Relaxed structures from a DFT study of these cases:
- (cyclopentadienyl)tris(dimethylamido)hafnium adsorbed on a full inhibitor layer of benzotriazole (bound by benzotriazole + NH2* → C6H4N3* + NH3; 3.4 per nm²) on amorphous Si3N4 with 4.3 NH2 and 4.3 NH per nm²
- the reaction [C6H4N3]* + HfCp(NMe2)3 → NMe2* + [C6H4N3]Hf(C5H5)(NMe2)2 (HfCp(NMe2)3 = (cyclopentadienyl)tris(dimethylamido)hafnium) at a full inhibitor layer of benzotriazole (bound by benzotriazole + NH2* → C6H4N3* + NH3; 3.4 per nm²) on amorphous Si3N4 with 4.3 NH2 and 4.3 NH per nm²
- the reaction N-H* + HfCp(NMe2)3 → N-Hf(C5H5)(NMe2)2* + HNMe2 (HfCp(NMe2)3 = (cyclopentadienyl)tris(dimethylamido)hafnium) at a full inhibitor layer of benzotriazole (bound by benzotriazole + NH2* → C6H4N3* + NH3; 3.4 per nm²) on amorphous Si3N4 with 4.3 NH2 and 4.3 NH per nm²
- (cyclopentadienyl)tris(dimethylamido)hafnium adsorbed on a full inhibitor layer of benzotriazole (bound by benzotriazole + NH2* → C6H4N3* + NH3; 3.4 per nm²), less one molecule per cell, on amorphous Si3N4 with 4.3 NH2 and 4.3 NH per nm²
- the reaction N-H* + HfCp(NMe2)3 → N-Hf(C5H5)(NMe2)2* + HNMe2 (HfCp(NMe2)3 = (cyclopentadienyl)tris(dimethylamido)hafnium) at a full inhibitor layer of benzotriazole (bound by benzotriazole + NH2* → C6H4N3* + NH3; 3.4 per nm²), less one molecule per cell, on amorphous Si3N4 with 4.3 NH2 and 4.3 NH per nm²
- the reaction [C6H4N3]* + HfCp(NMe2)3 → NMe2* + [C6H4N3]Hf(C5H5)(NMe2)2 (HfCp(NMe2)3 = (cyclopentadienyl)tris(dimethylamido)hafnium) at a full inhibitor layer of benzotriazole (bound by benzotriazole + NH2* → C6H4N3* + NH3; 3.4 per nm²), less one molecule per cell, on amorphous Si3N4 with 4.3 NH2 and 4.3 NH per nm²

They can include metastable forms and reference structures, such as a clean host or a free molecule. Learned potentials proposed many of the starting structures, and made any amorphous part.

A slab (C35H59HfN57Si31), relaxed in r2SCAN+rVV10 with the first 39 atoms held:
183
Lattice="10.7284 0 0 0.5929 10.8538 0 0 0 32.5" pbc="T T F"
H 2.188 4.547 6
H 5.754 2.33 6.18
H 10.494 4.261 6.169
H 3.997 7.335 6.398
H 6.981 8.052 6.418
H 3.483 2.948 6.589
H 6.258 10.457 6.727
H 5.228 4.859 6.786
Si 1.007 4.577 6.898
H 1.956 8.568 7.009
H 10.335 1.802 7.179
N 3.734 6.919 7.282
Si 5.192 1.868 7.478
N 3.711 2.662 7.536
N 8.811 6.255 7.483
H 2.967 10.382 7.474
N 5.474 0.144 7.553
H 8.732 0.884 7.606
H 11.187 8.916 7.608
N 0.959 6.191 7.706
Si 7.428 7.49 7.714
N 8.138 0.096 7.828
Si 4.791 5.75 7.882
Si 2.231 7.385 7.867
N 10.335 8.554 8.019
N 1.193 3.546 8.275
Si 10.277 6.88 8.401
N 3.258 10.443 8.433
Si 10.619 2.415 8.501
N 6.178 6.616 8.522
Si 6.697 0.455 8.707
N 6.376 2.136 8.839
Si 2.889 3.427 8.774
Si 9.291 9.658 8.783
Si 8.696 4.95 8.914
N 7.897 8.588 8.904
N 9.094 3.269 8.985
N 3.942 4.813 9.137
N 2.371 7.853 9.543
Si 2.271 0.801 9.612
N 0.55 1.145 9.554
Si 3.481 9.261 9.635
Si 7.489 3.034 9.839
N 9.803 5.957 9.788
N 7.27 4.742 9.884
N 3.079 2.275 10.011
N 4.977 8.631 10.009
Si 6.63 8.925 10.032
Si 6.415 6.198 10.216
N 7.103 10.535 10.338
N 9.647 10.542 10.297
Si 3.935 5.086 10.831
N 3.438 10.57 10.799
Si 10.532 0.268 10.88
Si 1.966 7.074 11.104
N 7.024 7.596 11.096
N 5.005 6.292 11.235
N 2.301 5.336 11.266
N 7.754 2.468 11.469
Si 10.032 5.752 11.454
Si 8.436 10.333 11.49
Si 3.667 2.461 11.633
Si 4.698 7.945 11.632
N 0.982 9.676 11.56
N 4.65 3.804 11.66
N 11.111 7.056 11.753
N 10.524 4.121 11.851
N 3.033 8.013 12.127
N 4.753 1.266 12.208
Si 4.385 10.702 12.25
N 10.487 1.361 12.253
Si 9.42 2.773 12.334
Si 1.448 4.235 12.312
N 8.97 8.852 12.304
Si 10.647 8.591 12.405
Si 6.466 1.7 12.496
N 8.689 5.995 12.479
Si 7.966 7.499 12.479
N 2.217 2.709 12.597
H 4.934 4.1 12.607
N 5.271 9.278 12.595
Si 2.135 9.375 12.832
N 7.404 0.356 12.88
Si 1.275 1.375 13.18
H 8.581 5.37 13.275
N 2.944 10.843 13.294
H 5.75 9.244 13.497
H 7.93 10.691 13.748
N 0.833 8.88 13.836
N 9.003 3.247 13.907
N 1.503 5.097 13.919
N 6.242 2.507 14.115
N 2.614 5.745 14.246
N 7.314 7.573 14.188
N 5.66 3.677 14.329
H 9.676 3.849 14.378
H 8.617 2.57 14.55
N 0.447 5.296 14.705
H 0.838 8.385 14.711
N 6.984 8.735 14.768
N 0.757 1.664 14.866
N 7.539 6.561 15.026
N 6.477 1.759 15.199
N 10.409 1.042 15.346
C 2.262 6.454 15.335
C 0.904 6.16 15.635
N 1.427 2.451 15.711
C 5.491 3.719 15.666
H 3.985 7.714 15.782
C 2.968 7.442 16.047
H 4.547 5.617 16.059
C 6.979 8.46 16.082
C 6.007 2.516 16.212
C 7.332 7.093 16.244
C 4.916 4.7 16.482
C 10.345 1.474 16.616
C 10.964 6.821 16.68
C 0.711 2.355 16.847
H 9.93 6.601 16.91
H 6.449 10.33 17.038
C 2.29 8.094 17.051
C 6.732 9.296 17.184
H 8.552 0.555 17.418
C 0.942 7.784 17.365
C 7.463 6.527 17.527
C 9.382 1.226 17.609
C 5.957 2.274 17.597
H 2.784 8.886 17.604
H 7.726 5.483 17.657
C 4.851 4.437 17.828
H 6.369 1.373 18.031
C 0.873 2.993 18.088
H 0.463 8.33 18.169
H 1.713 3.652 18.268
C 5.368 3.239 18.381
C 6.889 8.73 18.425
H 4.413 5.174 18.493
C 7.249 7.365 18.594
C 9.542 1.887 18.802
C 10.641 2.756 19.041
H 1.791 5.891 19.077
H 1.257 10.361 19.136
H 6.737 9.337 19.311
H 5.302 3.087 19.452
H 9.99 6.6 19.527
H 9.705 9.44 19.472
H 8.816 1.745 19.594
H 7.347 6.978 19.602
H 3.615 7.101 19.75
H 10.718 3.245 20.005
C 1.253 5.727 19.998
C 10.638 6.102 20.233
H 4.746 8.367 20.209
C 1.428 10.252 20.218
H 2.489 10.063 20.387
C 9.948 9.402 20.546
C 4.202 7.488 20.584
H 0.581 0.369 20.667
H 4.96 6.73 20.849
N 0.629 9.182 20.787
H 9.341 8.61 20.997
H 9.615 10.358 20.979
C 1.744 5.096 21.164
H 2.741 4.702 21.3
C 10.3 5.713 21.548
N 3.363 7.835 21.71
Hf 1.344 7.548 21.767
H 9.35 5.872 22.039
C 0.707 5.092 22.126
H 4.681 9.315 22.444
C 4.162 8.403 22.778
H 0.766 4.686 23.125
H 4.938 7.7 23.12
H 10.525 9.754 23.353
H 3.535 8.665 23.63
N 0.897 8.006 23.703
C 10.797 9.094 24.177
H 1.978 6.361 24.448
H 9.87 8.728 24.646
C 1.296 7.142 24.793
H 0.594 9.695 24.934
H 0.435 6.65 25.276
H 1.824 7.709 25.575

A slab (C35H59HfN57Si31), relaxed in r2SCAN+rVV10 with the first 39 atoms held:
183
Lattice="10.7284 0 0 0.5929 10.8538 0 0 0 32.5" pbc="T T F"
H 2.188 4.547 6
H 5.754 2.33 6.18
H 10.494 4.261 6.169
H 3.997 7.335 6.398
H 6.981 8.052 6.418
H 3.483 2.948 6.589
H 6.258 10.457 6.727
H 5.228 4.859 6.786
Si 1.007 4.577 6.898
H 1.956 8.568 7.009
H 10.335 1.802 7.179
N 3.734 6.919 7.282
Si 5.192 1.868 7.478
N 3.711 2.662 7.536
N 8.811 6.255 7.483
H 2.967 10.382 7.474
N 5.474 0.144 7.553
H 8.732 0.884 7.606
H 11.187 8.916 7.608
N 0.959 6.191 7.706
Si 7.428 7.49 7.714
N 8.138 0.096 7.828
Si 4.791 5.75 7.882
Si 2.231 7.385 7.867
N 10.335 8.554 8.019
N 1.193 3.546 8.275
Si 10.277 6.88 8.401
N 3.258 10.443 8.433
Si 10.619 2.415 8.501
N 6.178 6.616 8.522
Si 6.697 0.455 8.707
N 6.376 2.136 8.839
Si 2.889 3.427 8.774
Si 9.291 9.658 8.783
Si 8.696 4.95 8.914
N 7.897 8.588 8.904
N 9.094 3.269 8.985
N 3.942 4.813 9.137
N 2.371 7.853 9.543
Si 2.272 0.801 9.611
N 0.551 1.149 9.56
Si 3.482 9.26 9.633
Si 7.489 3.034 9.838
N 9.8 5.959 9.791
N 7.27 4.742 9.885
N 3.086 2.272 10.004
N 4.977 8.629 10.006
Si 6.63 8.924 10.033
Si 6.416 6.198 10.217
N 7.104 10.534 10.336
N 9.648 10.544 10.296
Si 3.936 5.086 10.831
N 3.438 10.569 10.797
Si 10.532 0.267 10.884
Si 1.965 7.074 11.105
N 7.027 7.595 11.099
N 5.005 6.293 11.236
N 2.301 5.336 11.267
N 7.754 2.467 11.467
Si 10.028 5.753 11.458
Si 8.436 10.333 11.488
Si 3.671 2.459 11.626
Si 4.696 7.945 11.63
N 0.98 9.674 11.562
N 4.651 3.805 11.662
N 10.519 4.12 11.85
N 11.111 7.053 11.76
N 3.031 8.011 12.128
N 4.754 1.265 12.204
Si 4.384 10.703 12.247
N 10.484 1.357 12.264
Si 9.416 2.77 12.336
Si 1.447 4.229 12.304
N 8.971 8.854 12.303
Si 10.647 8.589 12.407
Si 6.465 1.7 12.495
N 8.689 5.999 12.491
Si 7.966 7.504 12.486
N 2.215 2.704 12.574
H 4.917 4.094 12.615
N 5.268 9.28 12.588
Si 2.135 9.375 12.832
N 7.404 0.355 12.877
Si 1.277 1.379 13.174
H 8.586 5.378 13.291
N 2.942 10.842 13.289
H 5.75 9.246 13.491
H 7.928 10.693 13.746
N 0.833 8.881 13.841
N 9.002 3.221 13.914
N 1.501 5.06 13.928
N 6.245 2.494 14.121
N 7.314 7.597 14.194
N 2.594 5.73 14.272
N 5.609 3.631 14.357
H 9.678 3.825 14.379
H 8.67 2.509 14.552
N 0.435 5.227 14.709
H 0.853 8.358 14.7
N 6.94 8.757 14.75
N 0.863 1.679 14.89
N 7.523 6.596 15.05
N 6.569 1.766 15.192
C 2.216 6.42 15.366
N 10.522 1.135 15.474
C 0.861 6.095 15.648
N 1.827 2.125 15.7
C 5.501 3.671 15.701
H 3.914 7.696 15.86
H 4.452 5.506 16.145
C 2.895 7.411 16.1
C 6.876 8.493 16.064
C 6.112 2.502 16.224
C 7.253 7.136 16.254
C 4.909 4.617 16.546
C 10.887 6.742 16.678
C 10.792 1.254 16.784
C 1.341 1.869 16.926
H 9.849 6.512 16.88
H 6.221 10.349 16.98
C 2.184 8.05 17.09
C 6.528 9.323 17.144
C 0.833 7.72 17.371
C 7.325 6.581 17.545
C 6.165 2.267 17.61
H 7.608 5.546 17.695
H 2.652 8.849 17.653
H 9.057 0.426 17.797
C 10.031 0.887 17.909
C 4.946 4.364 17.896
H 6.653 1.389 18.014
H 11.042 8.276 18.141
C 1.901 2.099 18.195
H 2.881 2.549 18.295
C 5.574 3.207 18.423
C 6.604 8.761 18.394
H 4.502 5.079 18.58
C 7.004 7.41 18.592
C 10.586 1.144 19.14
C 1.144 1.73 19.279
H 6.349 9.354 19.265
H 5.587 3.065 19.498
H 1.298 6.093 19.465
H 2.223 4.601 19.611
H 7.043 7.03 19.606
H 4.167 7.567 19.578
H 3.234 9.803 19.747
H 0.466 4.56 19.797
H 10.031 0.895 20.038
C 1.366 5.154 20.024
H 9.72 7.015 19.973
H 10.925 9.42 19.959
H 1.531 1.896 20.278
C 4.046 7.467 20.668
C 9.893 7.647 20.832
C 10.523 8.912 20.822
C 3.115 9.643 20.83
H 3.917 6.409 20.904
H 4.989 7.806 21.128
N 2.917 8.246 21.152
H 2.275 10.251 21.163
H 4.024 10.037 21.311
N 1.533 5.4 21.441
H 2.593 3.617 21.816
H 0.848 3.507 22.096
Hf 1.351 7.32 22.084
C 1.718 4.179 22.183
C 9.546 7.344 22.173
C 10.566 9.392 22.153
H 9.058 6.441 22.509
H 10.995 10.327 22.482
C 9.959 8.424 22.986
H 1.879 4.394 23.241
H 3.856 8.023 23.792
N 1.977 7.124 24.013
H 9.847 8.492 24.057
H 10.932 6.159 24.612
C 3.228 7.59 24.571
C 1.136 6.544 25.037
H 3.786 6.768 25.044
H 3.068 8.356 25.346
H 1.637 5.7 25.535
H 0.873 7.272 25.821

A slab (C35H59HfN57Si31), relaxed in r2SCAN+rVV10 with the first 39 atoms held:
183
Lattice="10.7284 0 0 0.5929 10.8538 0 0 0 32.5" pbc="T T F"
H 2.188 4.547 6
H 5.754 2.33 6.18
H 10.494 4.261 6.169
H 3.997 7.335 6.398
H 6.981 8.052 6.418
H 3.483 2.948 6.589
H 6.258 10.457 6.727
H 5.228 4.859 6.786
Si 1.007 4.577 6.898
H 1.956 8.568 7.009
H 10.335 1.802 7.179
N 3.734 6.919 7.282
Si 5.192 1.868 7.478
N 3.711 2.662 7.536
N 8.811 6.255 7.483
H 2.967 10.382 7.474
N 5.474 0.144 7.553
H 8.732 0.884 7.606
H 11.187 8.916 7.608
N 0.959 6.191 7.706
Si 7.428 7.49 7.714
N 8.138 0.096 7.828
Si 4.791 5.75 7.882
Si 2.231 7.385 7.867
N 10.335 8.554 8.019
N 1.193 3.546 8.275
Si 10.277 6.88 8.401
N 3.258 10.443 8.433
Si 10.619 2.415 8.501
N 6.178 6.616 8.522
Si 6.697 0.455 8.707
N 6.376 2.136 8.839
Si 2.889 3.427 8.774
Si 9.291 9.658 8.783
Si 8.696 4.95 8.914
N 7.897 8.588 8.904
N 9.094 3.269 8.985
N 3.942 4.813 9.137
N 2.371 7.853 9.543
Si 2.271 0.801 9.612
N 0.55 1.147 9.557
Si 3.479 9.261 9.635
Si 7.489 3.034 9.842
N 9.803 5.957 9.786
N 7.269 4.742 9.884
N 3.082 2.275 10.008
N 4.975 8.634 10.011
Si 6.628 8.925 10.029
Si 6.415 6.198 10.215
N 7.103 10.534 10.336
N 9.646 10.54 10.298
Si 3.934 5.088 10.832
N 3.436 10.571 10.8
Si 10.533 0.264 10.882
Si 1.964 7.076 11.105
N 7.023 7.597 11.09
N 5.004 6.294 11.235
N 2.3 5.338 11.263
N 7.75 2.471 11.476
Si 10.029 5.751 11.451
Si 8.433 10.33 11.49
Si 3.666 2.462 11.631
Si 4.698 7.946 11.633
N 0.982 9.669 11.556
N 4.646 3.81 11.674
N 10.515 4.116 11.84
N 11.107 7.055 11.75
N 3.033 8.012 12.13
N 4.753 1.268 12.204
Si 4.385 10.704 12.25
N 10.488 1.353 12.261
Si 9.42 2.767 12.337
Si 1.439 4.235 12.302
N 8.965 8.852 12.312
Si 10.644 8.588 12.406
Si 6.463 1.702 12.509
N 8.685 5.995 12.471
Si 7.961 7.5 12.475
N 2.213 2.713 12.587
H 4.856 4.09 12.642
N 5.272 9.28 12.599
Si 2.133 9.377 12.832
N 7.402 0.353 12.877
Si 1.279 1.38 13.18
H 8.569 5.37 13.265
N 2.942 10.845 13.295
H 5.732 9.238 13.509
N 0.831 8.883 13.833
H 7.961 10.704 13.755
N 9.028 3.218 13.919
N 1.455 5.109 13.898
N 6.221 2.448 14.162
N 7.261 7.535 14.159
N 2.566 5.725 14.272
H 9.671 3.858 14.38
N 5.353 3.41 14.451
H 8.615 2.56 14.566
N 0.374 5.33 14.645
H 0.821 8.435 14.732
N 6.977 8.67 14.813
N 0.824 1.716 14.88
N 7.316 6.436 14.911
N 6.714 1.774 15.206
C 2.19 6.434 15.354
N 10.627 0.972 15.483
N 1.42 2.653 15.617
C 0.813 6.173 15.599
C 5.261 3.378 15.796
H 3.937 7.616 15.892
C 2.896 7.393 16.101
C 6.822 8.28 16.091
C 7.042 6.876 16.151
C 6.127 2.356 16.268
H 3.803 4.887 16.331
C 10.847 6.837 16.626
C 10.598 1.472 16.731
C 4.476 4.124 16.69
C 0.816 2.531 16.813
H 9.798 6.637 16.817
C 2.185 8.07 17.065
C 6.53 9.025 17.248
H 6.353 10.093 17.199
C 0.82 7.786 17.335
H 7.17 5.111 17.417
C 6.996 6.179 17.372
C 6.25 2.075 17.641
H 2.665 8.862 17.628
H 9.097 0.301 17.771
C 9.806 1.117 17.838
H 6.929 1.312 17.998
C 0.974 3.275 17.994
C 4.595 3.827 18.026
H 1.693 4.081 18.047
H 11.057 8.346 18.122
C 6.491 8.325 18.431
C 5.475 2.82 18.498
C 6.72 6.923 18.492
H 4.014 4.384 18.752
C 9.972 1.859 18.982
C 0.177 2.929 19.058
H 3.814 7.312 19.094
H 2.538 0.199 19.156
H 1.622 5.829 19.399
H 9.491 6.991 19.401
H 6.283 8.855 19.353
H 3.934 9.488 19.376
H 6.667 6.431 19.456
H 5.532 2.639 19.565
H 9.552 9.431 19.588
H 9.375 1.631 19.858
C 3.576 10.373 19.9
H 0.265 3.476 19.99
C 3.463 6.898 20.026
C 2.319 6.085 20.183
H 3.861 0.042 20.316
C 9.812 6.956 20.453
H 10.324 6.008 20.616
C 9.917 9.319 20.622
N 10.652 8.08 20.799
H 10.542 10.187 20.843
H 1.137 1.091 20.934
N 2.627 10.028 20.94
H 8.893 6.948 21.061
C 4.074 7.045 21.295
H 9.032 9.358 21.279
C 2.222 5.725 21.548
H 4.962 7.623 21.509
Hf 1.836 8.215 21.507
C 1.626 0.391 21.627
H 1.446 5.123 21.999
H 2.495 0.916 22.053
C 3.308 6.318 22.236
H 0.933 0.169 22.44
H 3.504 6.242 23.295
H 10.107 8.155 23.51
N 1.415 8.624 23.458
H 3.426 9.159 23.763
C 10.914 8.43 24.191
C 2.503 9.005 24.333
H 10.617 9.348 24.723
H 2.287 9.949 24.858
H 11.007 7.638 24.951
H 2.706 8.244 25.103

A slab (C24H36N54Si31), relaxed in r2SCAN+rVV10 with the first 39 atoms held:
145
Lattice="10.7284 0 0 0.5929 10.8538 0 0 0 27.5" pbc="T T F"
H 2.188 4.547 6
H 5.754 2.33 6.18
H 10.494 4.261 6.169
H 3.997 7.335 6.398
H 6.981 8.052 6.417
H 3.483 2.948 6.589
H 6.258 10.457 6.727
H 5.228 4.859 6.786
Si 1.007 4.577 6.898
H 1.956 8.568 7.009
H 10.335 1.802 7.178
N 3.734 6.919 7.282
Si 5.192 1.868 7.478
N 3.711 2.662 7.536
N 8.811 6.255 7.483
H 2.967 10.382 7.474
N 5.474 0.144 7.553
H 8.732 0.884 7.605
H 11.187 8.916 7.608
N 0.959 6.191 7.706
Si 7.428 7.49 7.714
N 8.138 0.096 7.828
Si 4.791 5.75 7.882
Si 2.231 7.385 7.867
N 10.335 8.554 8.019
N 1.193 3.546 8.275
Si 10.277 6.88 8.401
N 3.258 10.443 8.433
Si 10.619 2.415 8.501
N 6.178 6.616 8.522
Si 6.697 0.455 8.707
N 6.376 2.136 8.839
Si 2.889 3.427 8.774
Si 9.291 9.658 8.783
Si 8.696 4.95 8.914
N 7.897 8.588 8.904
N 9.094 3.269 8.985
N 3.942 4.813 9.137
N 2.371 7.853 9.543
Si 2.269 0.802 9.612
N 0.548 1.144 9.558
Si 3.479 9.261 9.635
Si 7.488 3.033 9.843
N 9.801 5.958 9.784
N 7.27 4.742 9.885
N 3.077 2.277 10.012
N 4.976 8.636 10.011
Si 6.629 8.927 10.029
Si 6.418 6.2 10.215
N 7.107 10.535 10.337
N 9.651 10.534 10.3
Si 3.937 5.09 10.83
N 3.429 10.569 10.801
Si 10.533 0.264 10.887
Si 1.965 7.078 11.103
N 7.025 7.601 11.092
N 5.007 6.295 11.233
N 2.304 5.343 11.265
Si 10.027 5.752 11.448
N 7.748 2.469 11.477
Si 8.438 10.326 11.491
Si 3.661 2.466 11.637
Si 4.699 7.947 11.632
N 0.976 9.676 11.584
N 4.646 3.812 11.676
N 11.106 7.055 11.741
N 10.516 4.119 11.832
N 3.035 8.011 12.13
N 4.75 1.266 12.194
Si 4.379 10.707 12.248
N 10.488 1.36 12.258
Si 9.421 2.772 12.334
Si 1.436 4.248 12.302
N 8.972 8.85 12.321
Si 10.65 8.578 12.42
Si 6.459 1.696 12.508
N 8.683 5.996 12.471
Si 7.963 7.501 12.476
N 2.21 2.725 12.598
H 4.833 4.094 12.645
N 5.268 9.284 12.596
Si 2.136 9.371 12.845
N 7.402 0.349 12.877
Si 1.275 1.389 13.185
H 8.566 5.358 13.255
N 2.938 10.85 13.299
H 5.723 9.243 13.507
N 0.853 8.833 13.849
H 7.956 10.692 13.751
N 9.032 3.23 13.911
N 1.432 5.135 13.892
N 6.198 2.421 14.172
N 7.249 7.543 14.151
H 9.676 3.87 14.371
N 2.558 5.662 14.351
N 5.19 3.23 14.476
H 8.586 2.594 14.56
N 0.336 5.354 14.614
H 0.886 8.299 14.701
N 6.986 8.684 14.802
N 0.798 1.709 14.886
N 7.189 6.432 14.881
N 6.812 1.843 15.21
N 10.687 0.865 15.478
C 2.177 6.29 15.482
N 1.273 2.708 15.629
C 0.779 6.087 15.653
C 5.129 3.192 15.821
C 6.853 6.869 16.108
C 6.715 8.285 16.057
C 6.161 2.332 16.281
H 3.981 7.224 16.264
H 3.418 4.397 16.365
C 2.916 7.068 16.39
C 10.592 1.349 16.728
C 4.232 3.788 16.722
C 10.814 6.652 16.737
C 0.676 2.513 16.82
H 9.749 6.499 16.866
H 6.236 10.105 17.148
C 6.353 9.028 17.194
C 6.66 6.161 17.307
H 6.775 5.085 17.351
C 2.221 7.619 17.441
C 0.826 7.413 17.613
C 6.36 2.094 17.653
C 9.86 0.88 17.833
H 9.85 10.837 17.758
H 7.172 1.467 17.998
C 0.743 3.258 18.011
C 4.426 3.527 18.057
H 1.332 4.165 18.073
H 2.747 8.237 18.158
C 6.309 6.903 18.409
C 6.153 8.315 18.351
C 5.485 2.705 18.519
H 11.064 7.878 18.459
H 3.751 3.962 18.785
C 9.954 1.612 18.993
C 10.74 2.792 19.077
H 5.869 8.841 19.255
H 6.14 6.401 19.354
H 5.596 2.55 19.586
H 9.408 1.292 19.873
H 10.758 3.336 20.014

A slab (C24H36N54Si31), relaxed in r2SCAN+rVV10 with the first 39 atoms held:
145
Lattice="10.7284 0 0 0.5929 10.8538 0 0 0 27.5" pbc="T T F"
H 2.188 4.547 6
H 5.754 2.33 6.18
H 10.494 4.261 6.169
H 3.997 7.335 6.398
H 6.981 8.052 6.417
H 3.483 2.948 6.589
H 6.258 10.457 6.727
H 5.228 4.859 6.786
Si 1.007 4.577 6.898
H 1.956 8.568 7.009
H 10.335 1.802 7.178
N 3.734 6.919 7.282
Si 5.192 1.868 7.478
N 3.711 2.662 7.536
N 8.811 6.255 7.483
H 2.967 10.382 7.474
N 5.474 0.144 7.553
H 8.732 0.884 7.605
H 11.187 8.916 7.608
N 0.959 6.191 7.706
Si 7.428 7.49 7.714
N 8.138 0.096 7.828
Si 4.791 5.75 7.882
Si 2.231 7.385 7.867
N 10.335 8.554 8.019
N 1.193 3.546 8.275
Si 10.277 6.88 8.401
N 3.258 10.443 8.433
Si 10.619 2.415 8.501
N 6.178 6.616 8.522
Si 6.697 0.455 8.707
N 6.376 2.136 8.839
Si 2.889 3.427 8.774
Si 9.291 9.658 8.783
Si 8.696 4.95 8.914
N 7.897 8.588 8.904
N 9.094 3.269 8.985
N 3.942 4.813 9.137
N 2.371 7.853 9.543
Si 2.27 0.801 9.612
N 0.549 1.146 9.559
Si 3.48 9.261 9.634
Si 7.49 3.034 9.838
N 9.801 5.958 9.788
N 7.27 4.742 9.885
N 3.08 2.274 10.008
N 4.977 8.633 10.006
Si 6.63 8.925 10.032
Si 6.418 6.199 10.216
N 7.107 10.535 10.337
N 9.651 10.536 10.299
Si 3.938 5.087 10.831
N 3.432 10.57 10.8
Si 10.534 0.265 10.888
Si 1.965 7.075 11.105
N 7.028 7.597 11.097
N 5.006 6.295 11.235
N 2.305 5.339 11.269
N 7.755 2.464 11.465
Si 10.027 5.75 11.454
Si 8.439 10.325 11.49
Si 3.668 2.464 11.63
Si 4.697 7.947 11.63
N 0.978 9.676 11.579
N 4.653 3.806 11.661
N 10.517 4.118 11.846
N 11.109 7.052 11.752
N 3.033 8.013 12.128
N 4.751 1.266 12.202
Si 4.381 10.704 12.248
N 10.489 1.358 12.264
Si 9.418 2.768 12.335
Si 1.443 4.24 12.308
N 8.973 8.849 12.314
Si 10.65 8.581 12.417
Si 6.466 1.694 12.489
N 8.686 5.994 12.483
Si 7.966 7.5 12.484
N 2.217 2.716 12.588
H 4.92 4.093 12.614
N 5.268 9.282 12.588
Si 2.136 9.371 12.841
N 7.403 0.349 12.874
Si 1.28 1.384 13.184
H 8.584 5.374 13.282
N 2.941 10.845 13.298
H 5.743 9.242 13.494
H 7.939 10.7 13.75
N 9.001 3.218 13.912
N 1.457 5.107 13.911
N 0.844 8.853 13.851
N 6.246 2.476 14.118
N 7.301 7.568 14.187
N 2.551 5.746 14.303
N 5.592 3.601 14.364
H 9.663 3.836 14.38
H 8.632 2.528 14.552
N 0.384 5.242 14.687
H 0.879 8.302 14.692
N 6.91 8.712 14.762
N 0.825 1.732 14.882
N 7.491 6.546 15.02
N 6.551 1.728 15.183
C 2.168 6.372 15.433
N 10.544 1.087 15.464
N 1.524 2.574 15.646
C 5.449 3.609 15.705
C 0.809 6.04 15.686
H 3.874 7.59 16.036
C 6.812 8.412 16.067
C 6.058 2.435 16.218
H 4.372 5.421 16.156
C 7.189 7.052 16.23
C 2.855 7.288 16.252
C 4.822 4.528 16.552
C 10.564 1.557 16.723
C 0.903 2.493 16.836
C 10.85 6.574 16.789
H 9.817 6.32 16.982
H 6.114 10.236 17.016
C 6.425 9.208 17.158
C 2.162 7.812 17.318
C 7.229 6.461 17.506
C 6.061 2.163 17.598
H 7.514 5.424 17.636
C 0.816 7.452 17.588
H 8.916 0.558 17.719
C 9.722 1.275 17.813
C 4.812 4.238 17.894
H 6.543 1.279 17.995
C 1.142 3.179 18.04
H 2.648 8.537 17.961
H 1.947 3.899 18.118
C 5.427 3.071 18.413
H 11.048 7.901 18.44
C 6.465 8.609 18.394
H 4.339 4.932 18.581
C 6.871 7.258 18.566
C 9.972 1.956 18.979
C 0.302 2.898 19.09
H 6.178 9.178 19.27
H 5.397 2.898 19.482
H 6.883 6.846 19.568
H 9.344 1.78 19.845
H 0.442 3.408 20.036
